Relaxed point defects in BaTi4O9 (Pmmn)

Each is one defect in a periodic cell, named by the atoms that it adds and removes. Nearby atoms may have rearranged, and its site needn't be the most stable one. Unless it was free, the lattice is the bulk crystal's, which may come from another functional.

Ti in place of one O atom (Ba8O71Ti33, charge -2), loosely relaxed in r2SCAN:
112
Lattice="-7.5711 0 6.3231 7.5711 0 6.3231 0 14.571 0" pbc="T T T"
Ba 0.975 3.943 0.917
O 0.993 10.863 0.864
O -0.935 8.739 1.467
Ti 0.948 9.122 1.495
Ti 0.989 12.594 1.577
O -0.854 13.003 1.58
Ti -0.91 0.376 1.907
Ti -0.971 6.741 1.879
O 0.944 7.1 2.151
O -0.963 5.071 2.825
O 2.922 2.312 2.858
O 2.833 5.098 2.859
O -0.704 2.128 2.978
Ti 1.147 1.55 3.232
O -2.828 9.513 3.394
O 0.942 9.467 3.373
O 0.97 12.268 3.493
O -2.771 12.377 3.524
O 2.664 0.056 4.012
O -4.732 7.447 4.042
O -0.95 7.444 4.05
O 2.838 7.459 4.057
O -4.751 14.39 4.127
Ti -2.837 7.848 4.32
Ti 0.946 7.836 4.331
Ti 4.727 7.842 4.331
O -0.956 14.356 4.269
Ti 0.88 13.867 4.418
Ti -2.841 13.997 4.43
Ti 4.643 14.062 4.378
Ti -4.707 5.43 4.638
O -2.862 1.465 4.734
Ti -4.755 1.857 4.72
Ti -0.946 5.405 4.71
Ti 2.83 5.42 4.739
O 0.93 5.818 4.719
O 4.734 5.837 4.718
O -2.84 5.858 4.716
O 4.767 1.439 4.886
Ti 2.914 1.925 4.946
Ba -4.747 10.939 4.862
Ti -1.008 1.845 4.954
Ba -0.954 10.829 5.034
Ba 2.822 10.846 5.15
O 0.912 1.623 5.171
O -4.721 3.681 5.194
O -1.041 3.67 5.337
O 2.877 3.734 5.465
O -6.611 8.568 5.909
O -2.839 8.679 5.878
O 0.931 8.671 5.884
O 4.74 8.668 5.887
O -6.605 13.285 6.036
O -2.942 13.268 6.048
O 4.628 13.312 6.007
O 1.063 13.249 6.11
O 6.641 5.945 6.633
O -0.95 5.973 6.623
O 2.815 6.117 6.579
O -4.747 1.522 6.661
O -4.714 5.894 6.653
O 2.938 1.315 6.79
O -1.121 1.388 6.817
O 6.718 1.409 6.765
O -2.87 10.922 7.302
O 0.872 10.911 7.308
O 4.802 10.948 7.261
Ba 0.962 3.487 7.701
Ba -2.836 3.619 7.705
Ba 4.8 3.371 7.845
O -4.724 8.706 7.807
O -0.964 8.738 7.785
O 2.836 8.823 7.787
Ti -2.851 9.158 7.838
Ti 4.751 9.224 7.826
Ti 0.933 9.188 7.858
Ti -2.848 12.693 7.926
Ti 0.954 12.739 7.914
Ti 4.751 12.805 7.889
O -1.004 13.013 7.92
O -4.779 13.13 7.92
O 2.841 12.855 8.032
Ti -4.627 0.507 8.129
Ti -4.715 6.732 8.212
Ti -0.932 6.749 8.191
Ti 2.846 6.789 8.179
Ti 2.854 0.371 8.301
Ti -0.961 0.485 8.359
O -2.829 7.122 8.492
O 0.949 7.148 8.497
O 4.729 7.164 8.488
O 0.915 0.131 8.585
O 4.765 0.174 8.617
O -2.813 0.105 8.669
O -0.932 5.069 9.137
O 2.862 5.093 9.088
O 2.796 2.166 9.199
O -0.955 2.17 9.267
O -2.829 9.491 9.715
O 0.918 9.489 9.748
O -2.973 12.363 9.847
O 0.883 12.363 9.873
O -0.949 7.42 10.377
O -0.992 14.38 10.509
Ti 0.939 7.814 10.655
Ti 0.921 14.01 10.762
Ti -0.984 5.41 10.999
O 0.933 1.454 11.117
Ti -0.948 1.843 11.143
O 0.955 5.793 11.066
Ba -0.972 10.94 11.285
O -0.975 3.66 11.621
